Relaxed crystal structures

BaSr2PbF8 (I4/mmm), relaxed in r2SCAN0:
{"group": "I4/mmm", "cell": {"a": 5.891, "c": 11.855}, "sites": [["Ba", "2a", 0, 0, 0], ["Sr", "4d", 0, 0.5, 0.25], ["Pb", "2b", 0, 0, 0.5], ["F", "16m", 0.2445, 0.2445, 0.3698]]}

SrF2 (Pnma), relaxed in r2SCAN0:
{"group": "Pnma", "cell": {"a": 6.255, "b": 3.763, "c": 7.389}, "sites": [["Sr", "4c", 0.2482, 0.25, 0.1146], ["F", "4c", 0.8571, 0.25, 0.0713], ["F", "4c", 0.4742, 0.25, 0.8322]]}

SrF2 (P-62m), relaxed in r2SCAN0:
{"group": "P-62m", "cell": {"a": 6.356, "c": 3.693}, "sites": [["Sr", "1b", 0, 0, 0.5], ["Sr", "2c", "1/3", "2/3", 0], ["F", "3f", 0.2567, 0, 0], ["F", "3g", 0.5867, 0, 0.5]]}

BaF2 (Pnma), relaxed in r2SCAN0:
{"group": "Pnma", "cell": {"a": 6.67, "b": 4.028, "c": 7.903}, "sites": [["Ba", "4c", 0.2489, 0.25, 0.1163], ["F", "4c", 0.8578, 0.25, 0.0692], ["F", "4c", 0.4701, 0.25, 0.8308]]}

SrF2 (P63/mmc), relaxed in r2SCAN0:
{"group": "P6_3/mmc", "cell": {"a": 4.107, "c": 5.661}, "sites": [["Sr", "2c", "1/3", "2/3", 0.25], ["F", "2a", 0, 0, 0], ["F", "2d", "1/3", "2/3", 0.75]]}
